Relaxed point defects in ZnGeN2 (Pna21)

Each is one defect in a periodic cell, named by the atoms that it adds and removes. Nearby atoms may have rearranged, and its site needn't be the most stable one. Unless it was free, the lattice is the bulk crystal's, which may come from another functional.

One interstitial Se atom (Ge16N32SeZn16, charge -2), loosely relaxed in r2SCAN:
65
Lattice="-5.4466 -6.4249 5.1876 5.4466 -6.4249 5.1876 -5.4466 6.4249 5.1876" pbc="T T T"
Zn -0.427 -0.747 2.645
N -0.295 -3.909 4.297
N -3.397 -2.187 4.404
N -3.074 0.758 4.432
Zn -2.284 -3.877 4.487
N -0.646 -0.977 4.631
Zn 0.503 -5.543 5.138
Zn -5.061 0.804 5.094
Zn -2.31 2.484 5.141
Zn -4.912 -5.565 5.2
Zn 3.197 -4.034 5.196
Ge -5.067 -2.421 5.171
Ge 0.427 -2.419 5.182
Ge -2.395 -0.814 5.151
Ge -4.846 4.227 5.208
Se -2.335 -3.76 6.74
N -2.385 -7.143 6.974
N 3.162 -7.11 7.012
N -5.161 -2.439 7.045
N -2.374 -0.613 7.018
N 0.653 -5.507 7.121
N 0.441 -2.496 7.058
N -4.902 0.925 7.135
N -5.021 4.049 7.058
N -4.91 -5.521 7.218
N 3.299 -4.088 7.209
N -2.197 2.393 7.176
Zn 2.222 -8.756 7.598
Ge -5.805 2.473 7.622
Zn -0.461 -0.841 7.74
Zn -5.936 -0.718 7.736
Ge -3.138 0.898 7.735
Zn -3.145 -8.785 7.798
Zn -0.505 -7.068 7.814
Ge 2.364 -5.603 7.752
Ge -5.831 -4.007 7.781
Ge -0.316 -4.084 7.94
Zn -3.387 -2.075 7.891
Ge -3.13 -5.716 7.971
N -1.537 -5.232 8.803
N -8.537 0.748 9.498
N -0.368 -10.374 9.64
N -5.831 -3.864 9.642
N -3.052 0.73 9.591
N -3.613 -6.093 9.731
N 0.02 -3.725 9.747
N -3.231 -8.844 9.812
N -0.558 -7.382 9.829
N -3.231 -2.284 9.844
N -8.552 -2.181 9.754
N -5.894 -0.808 9.763
N -0.475 -0.797 9.769
Zn -2.151 -4.04 10.219
Ge -2.356 -7.245 10.331
Ge -2.24 -0.759 10.347
Ge -7.666 -0.678 10.33
Zn -5.287 -5.637 10.436
Ge -5.036 -2.358 10.375
N -2.341 -7.124 12.199
N -5.137 -2.437 12.224
N -2.192 -4.07 12.3
N -4.988 -5.499 12.405
Ge -3.181 -5.622 12.822
Zn -3.141 -8.817 12.938
Ge -5.883 -3.969 12.965

One interstitial Se atom (Ge16N32SeZn16), loosely relaxed in r2SCAN:
65
Lattice="-5.4466 -6.4249 5.1876 5.4466 -6.4249 5.1876 -5.4466 6.4249 5.1876" pbc="T T T"
Zn -0.462 -0.789 2.517
N -3.122 0.8 4.271
N -0.375 -3.875 4.502
N -3.258 -2.346 4.499
N -0.523 -0.845 4.546
Ge -2.373 -0.753 4.926
Zn 0.447 -5.613 5.123
Zn 3.193 -4.018 5.115
Zn -2.25 2.384 5.149
Zn -4.925 -5.566 5.23
Zn -2.269 -3.976 5.223
Ge -4.987 -2.399 5.185
Ge 0.419 -2.358 5.217
Zn -4.971 0.802 5.195
Ge -4.973 3.983 5.226
N -3.161 -0.483 6.607
N -2.336 -7.24 7.047
N 3.092 -7.135 6.962
N 0.509 -5.576 7.136
N 3.288 -4.117 7.116
N 0.555 -2.601 7.086
N -5.092 -2.547 7.053
N -5.038 3.954 7.082
N -4.882 -5.553 7.229
N -2.163 -4.318 7.215
Se -1.733 -1.501 7.207
N -5.067 1.026 7.24
N -2.17 2.32 7.18
Ge 2.291 -5.598 7.626
Zn 2.218 -8.803 7.677
Ge -3.281 0.938 7.731
Zn -3.156 -8.869 7.802
Zn -0.448 -7.234 7.786
Ge -3.123 -5.761 7.808
Ge -5.877 -4.072 7.766
Ge -0.387 -4.076 7.778
Zn -5.829 -0.789 7.75
Ge -5.92 2.522 7.831
Zn -3.368 -2.883 7.969
Zn 0.189 -0.716 8.056
N -0.346 -10.354 9.646
N -5.803 -3.94 9.633
N -0.352 -3.923 9.643
N -8.489 0.719 9.648
N -3.078 0.692 9.57
N -3.072 -5.746 9.672
N -3.246 -8.737 9.815
N -0.503 -7.318 9.819
N -8.658 -2.331 9.804
N -5.955 -0.898 9.78
N -3.267 -2.375 9.879
N -0.411 -0.876 9.942
Ge -2.262 -0.834 10.276
Ge -2.275 -7.251 10.401
Zn -4.98 -5.629 10.369
Zn -2.228 -4.052 10.374
Ge -5.051 -2.41 10.387
Ge -7.719 -0.816 10.37
N -5.126 -2.496 12.236
N -2.318 -7.126 12.262
N -4.801 -5.459 12.383
N -2.198 -4.025 12.385
Zn -3.033 -8.874 12.982
Ge -3.033 -5.554 12.973
Ge -5.85 -4.023 12.975

One interstitial Se atom (Ge16N32SeZn16, charge +2), loosely relaxed in r2SCAN:
65
Lattice="-5.4466 -6.4249 5.1876 5.4466 -6.4249 5.1876 -5.4466 6.4249 5.1876" pbc="T T T"
Zn -0.434 -0.858 2.607
N -3.066 0.698 4.445
N -0.246 -3.937 4.463
N -3.219 -2.336 4.631
N -0.501 -0.893 4.643
Zn 0.524 -5.637 5.189
Ge -5.006 -2.364 5.2
Ge 0.475 -2.395 5.189
Ge -2.291 -0.807 5.166
Zn -4.932 0.788 5.227
Zn -2.305 2.39 5.158
Ge -4.995 3.976 5.204
Zn -2.058 -3.885 5.257
Zn 3.075 -3.937 5.259
Se -4.374 -5.104 5.56
N 0.45 -2.558 7.045
N -2.375 -0.746 7.025
N -2.292 -7.17 7.131
N 3.131 -7.186 7.067
N -5.075 -2.516 7.074
N -5.055 3.913 7.065
N 0.583 -5.558 7.199
N 3.294 -4.143 7.234
N -4.906 0.867 7.248
N -2.236 2.315 7.162
N -2.109 -4.128 7.28
N -7.622 2.303 7.266
N -4.781 -5.585 7.393
Zn -0.503 -0.982 7.653
Zn 2.295 -8.868 7.812
Zn -3.172 -8.849 7.811
Zn -0.382 -7.215 7.832
Ge 2.34 -5.661 7.78
Ge -0.33 -4.054 7.826
Zn -3.158 -2.45 7.768
Zn -5.879 -0.808 7.802
Ge -3.133 0.782 7.755
Ge -5.83 2.39 7.795
Ge -5.862 -3.998 7.856
Ge -2.962 -5.645 7.953
Zn -0.671 0.717 9.45
N -0.598 -10.069 9.503
N -2.93 0.669 9.636
N -5.828 -3.975 9.702
N -0.293 -3.992 9.686
N -0.688 -1.188 9.683
N -8.279 0.723 9.726
N -3.224 -8.694 9.821
N -3.053 -5.71 9.784
N -3.28 -2.435 9.785
N -8.668 -2.297 9.833
N -5.911 -0.904 9.819
N -0.483 -7.266 9.859
Ge -2.245 -7.236 10.449
Zn -4.979 -5.651 10.438
Zn -2.186 -4.026 10.424
Ge -5.016 -2.439 10.357
Ge -2.372 -0.975 10.412
Ge -7.645 -0.883 10.464
N -5.02 -2.445 12.206
N -2.344 -7.151 12.314
N -4.962 -5.526 12.574
Ge -5.919 -3.881 12.857
Zn -3.139 -8.85 13.007
Ge -3.128 -5.622 12.996

One interstitial Se atom (Ge16N32SeZn16, charge +4), loosely relaxed in r2SCAN:
65
Lattice="-5.4466 -6.4249 5.1876 5.4466 -6.4249 5.1876 -5.4466 6.4249 5.1876" pbc="T T T"
Zn -0.495 -0.918 2.572
Zn -2.04 -3.482 4.295
N -0.228 -3.947 4.4
N -3.086 0.777 4.443
N -3.335 -2.119 4.498
N -0.514 -0.902 4.585
Zn -4.974 0.793 5.148
Zn 0.461 -5.657 5.187
Zn 3.149 -4.032 5.186
Ge 0.471 -2.402 5.192
Ge -5.08 -2.326 5.175
Ge -2.293 -0.712 5.169
Zn -2.274 2.422 5.192
Ge -5.028 3.967 5.161
Se -3.495 -4.459 5.987
N 3.134 -7.095 7.024
N 0.359 -2.536 7.041
N -2.34 -0.747 7.026
N -5.039 3.909 7.021
N -5.062 -2.491 7.053
N -2.327 -7.24 7.159
N 0.537 -5.568 7.201
N -4.724 -5.448 7.155
N 3.266 -4.103 7.195
N -4.876 0.817 7.165
N -2.195 2.287 7.206
N -2.28 -4.273 7.385
N -7.612 2.339 7.361
Zn 2.174 -8.706 7.618
Zn -0.475 -0.875 7.727
Ge -5.724 2.342 7.698
Zn -3.161 -8.924 7.833
Zn -0.42 -7.238 7.812
Ge 2.317 -5.6 7.774
Ge -0.368 -4.061 7.765
Ge -5.898 -3.972 7.811
Zn -5.885 -0.791 7.836
Ge -3.114 0.773 7.77
Zn -3.207 -2.313 7.865
Ge -3.086 -5.877 8.096
N -0.41 -3.965 9.628
N -3.087 0.701 9.632
N -0.369 -10.323 9.652
N -5.815 -3.966 9.653
N -0.609 -1.03 9.748
N -0.572 -7.279 9.836
N -3.282 -2.353 9.846
N -8.706 -2.323 9.818
N -6.001 -0.901 9.844
N -8.594 0.673 9.827
N -3.214 -8.739 9.853
N -3.115 -5.744 9.885
Zn 0.107 -12.181 10.048
Zn -2.268 -3.993 10.426
Ge -5.063 -2.428 10.371
Ge -2.351 -0.827 10.359
Ge -2.289 -7.278 10.527
Zn -5.052 -5.637 10.454
Ge -7.734 -0.903 10.486
N -5.12 -2.507 12.224
N -2.349 -7.153 12.385
N -4.933 -5.553 12.5
Zn -3.187 -8.868 13.003
Ge -3.156 -5.613 12.975
Ge -5.892 -4.004 12.962

One interstitial Se atom (Ge16N32SeZn16, charge -1, atomic moments summing to 0.7 μB), loosely relaxed in r2SCAN:
65
Lattice="-5.4466 -6.4249 5.1876 5.4466 -6.4249 5.1876 -5.4466 6.4249 5.1876" pbc="T T T"
Zn -0.458 -0.778 2.632
N -0.303 -3.918 4.313
N -3.377 -2.187 4.431
N -3.045 0.751 4.436
Zn -2.287 -3.903 4.491
N -0.61 -0.968 4.628
Zn 0.504 -5.554 5.146
Ge -5.08 -2.355 5.146
Zn -4.973 0.809 5.138
Zn -2.281 2.472 5.147
Zn -4.927 -5.556 5.182
Zn 3.207 -4.044 5.202
Ge 0.426 -2.429 5.179
Ge -2.359 -0.811 5.163
Ge -4.868 4.184 5.213
Se -2.347 -3.733 6.744
N -2.39 -7.166 6.989
N 3.151 -7.125 7.012
N -5.189 -2.414 7.017
N -2.359 -0.613 7.025
N 0.652 -5.511 7.144
N 0.46 -2.479 7.058
N -5.026 4.027 7.061
N -4.945 -5.531 7.212
N 3.295 -4.095 7.21
N -4.888 0.917 7.157
N -2.185 2.384 7.175
Zn 2.228 -8.774 7.608
Ge -5.807 2.456 7.638
Ge -3.121 0.895 7.749
Zn -3.146 -8.822 7.792
Zn -0.502 -7.081 7.771
Ge 2.377 -5.616 7.758
Ge -5.836 -3.988 7.77
Zn -0.459 -0.83 7.751
Zn -5.935 -0.709 7.764
Ge -3.221 -5.787 7.944
Ge -0.241 -4.039 7.908
Zn -3.417 -2.051 7.884
N -1.69 -5.016 8.608
N -8.548 0.732 9.504
N -0.365 -10.329 9.638
N -5.81 -3.869 9.631
N -3.049 0.731 9.605
N -3.234 -8.859 9.808
N -0.583 -7.281 9.793
N -3.517 -6.053 9.764
N -0.016 -3.785 9.75
N -3.24 -2.272 9.832
N -8.571 -2.212 9.771
N -5.911 -0.812 9.784
N -0.472 -0.819 9.777
Zn -2.173 -4.008 10.215
Ge -2.241 -0.765 10.347
Ge -7.687 -0.699 10.333
Ge -2.368 -7.297 10.375
Zn -5.241 -5.633 10.428
Ge -5.035 -2.358 10.375
N -2.339 -7.142 12.225
N -5.127 -2.436 12.225
N -2.187 -4.088 12.298
N -4.984 -5.499 12.404
Ge -3.183 -5.632 12.829
Zn -3.121 -8.829 12.963
Ge -5.875 -3.966 12.964

One interstitial Se atom (Ge16N32SeZn16, charge +1, atomic moments summing to 0.8 μB), loosely relaxed in r2SCAN:
65
Lattice="-5.4466 -6.4249 5.1876 5.4466 -6.4249 5.1876 -5.4466 6.4249 5.1876" pbc="T T T"
Zn -0.453 -0.796 2.516
N -3.133 0.806 4.285
N -0.373 -3.898 4.486
N -3.268 -2.343 4.512
N -0.526 -0.856 4.561
Ge -2.374 -0.754 4.872
Zn 0.448 -5.626 5.122
Zn 3.194 -4.01 5.122
Zn -2.251 2.401 5.15
Zn -4.926 -5.559 5.241
Zn -2.268 -3.984 5.206
Ge -5.008 -2.406 5.167
Ge 0.428 -2.378 5.176
Zn -4.981 0.804 5.185
Ge -4.976 3.98 5.234
N -2.908 -0.435 6.644
N -2.34 -7.216 7.042
N 3.09 -7.134 6.986
N -5.103 -2.532 7.04
N 0.509 -5.58 7.133
N 3.266 -4.104 7.124
N 0.522 -2.589 7.062
N -5.043 3.933 7.086
N -4.894 -5.54 7.236
N -2.172 -4.29 7.217
Se -1.693 -1.602 7.2
N -5.018 0.98 7.223
N -2.172 2.353 7.18
Ge 2.285 -5.595 7.635
Zn 2.229 -8.819 7.68
Zn -3.158 -8.846 7.796
Zn -0.454 -7.242 7.783
Ge -3.135 -5.75 7.813
Ge -5.896 -4.061 7.765
Ge -0.383 -4.101 7.784
Zn -5.855 -0.795 7.758
Ge -3.25 0.971 7.761
Ge -5.907 2.48 7.814
Zn -3.425 -2.897 7.981
Zn 0.193 -0.714 8.108
N -0.352 -10.36 9.641
N -5.803 -3.934 9.63
N -0.357 -3.921 9.64
N -8.503 0.722 9.641
N -3.069 0.696 9.587
N -3.08 -5.738 9.673
N -3.24 -8.735 9.807
N -0.508 -7.314 9.814
N -8.669 -2.324 9.798
N -5.963 -0.897 9.78
N -3.262 -2.358 9.863
N -0.418 -0.874 9.967
Ge -2.262 -0.826 10.306
Ge -2.28 -7.244 10.396
Zn -4.986 -5.626 10.365
Zn -2.234 -4.048 10.372
Ge -5.055 -2.403 10.388
Ge -7.728 -0.809 10.366
N -5.112 -2.498 12.235
N -2.328 -7.125 12.258
N -4.833 -5.482 12.384
N -2.193 -4.042 12.379
Zn -3.052 -8.858 12.978
Ge -3.051 -5.56 12.965
Ge -5.854 -4.018 12.971

One interstitial Se atom (Ge16N32SeZn16, charge +3, atomic moments summing to 0.8 μB), loosely relaxed in r2SCAN:
65
Lattice="-5.4466 -6.4249 5.1876 5.4466 -6.4249 5.1876 -5.4466 6.4249 5.1876" pbc="T T T"
Zn -0.492 -0.891 2.601
Zn -1.891 -3.133 4.122
N -0.18 -3.947 4.376
N -3.412 -1.982 4.447
N -3.083 0.811 4.453
N -0.559 -0.969 4.631
Zn -4.982 0.777 5.142
Zn -5.223 -5.729 5.239
Zn 0.444 -5.669 5.199
Zn 3.176 -4.037 5.188
Ge -5.107 -2.365 5.195
Ge 0.5 -2.422 5.232
Ge -2.318 -0.666 5.224
Zn -2.266 2.437 5.217
Ge -5.035 3.986 5.169
Se -3.057 -4.318 5.698
N 3.109 -7.116 7.029
N -5.05 3.896 7.026
N -2.373 -7.211 7.138
N -5.071 -2.532 7.063
N 0.36 -2.544 7.077
N -2.34 -0.757 7.072
N 0.533 -5.584 7.219
N 3.255 -4.104 7.198
N -4.877 0.777 7.163
N -2.203 2.273 7.233
N -4.959 -5.613 7.282
N -2.237 -4.282 7.345
N -7.612 2.343 7.367
Zn 2.091 -8.686 7.569
Ge -5.711 2.312 7.673
Zn -3.169 -8.911 7.832
Zn -0.477 -7.241 7.819
Ge 2.319 -5.606 7.774
Ge -5.886 -4.05 7.803
Ge -0.364 -4.078 7.797
Zn -5.904 -0.84 7.821
Zn -0.445 -0.844 7.776
Ge -3.125 0.764 7.802
Zn -3.234 -2.356 7.856
Ge -3.243 -5.823 7.977
N -0.342 -10.371 9.669
N -5.827 -3.968 9.659
N -0.416 -3.959 9.654
N -3.102 0.7 9.658
N -0.578 -7.293 9.837
N -3.139 -5.733 9.796
N -3.275 -2.351 9.847
N -8.71 -2.345 9.812
N -0.566 -0.96 9.784
N -5.996 -0.915 9.836
N -8.59 0.586 9.758
N -3.205 -8.74 9.852
Zn -5.05 -5.646 10.435
Zn -2.291 -4.013 10.413
Ge -5.069 -2.444 10.368
Ge -2.327 -0.821 10.362
Ge -2.305 -7.242 10.475
Ge -7.733 -0.93 10.474
N -5.185 -2.524 12.223
N -2.354 -7.15 12.337
N -4.916 -5.559 12.46
Zn -3.165 -8.87 12.997
Ge -3.148 -5.629 12.998
Ge -5.889 -4.052 12.994
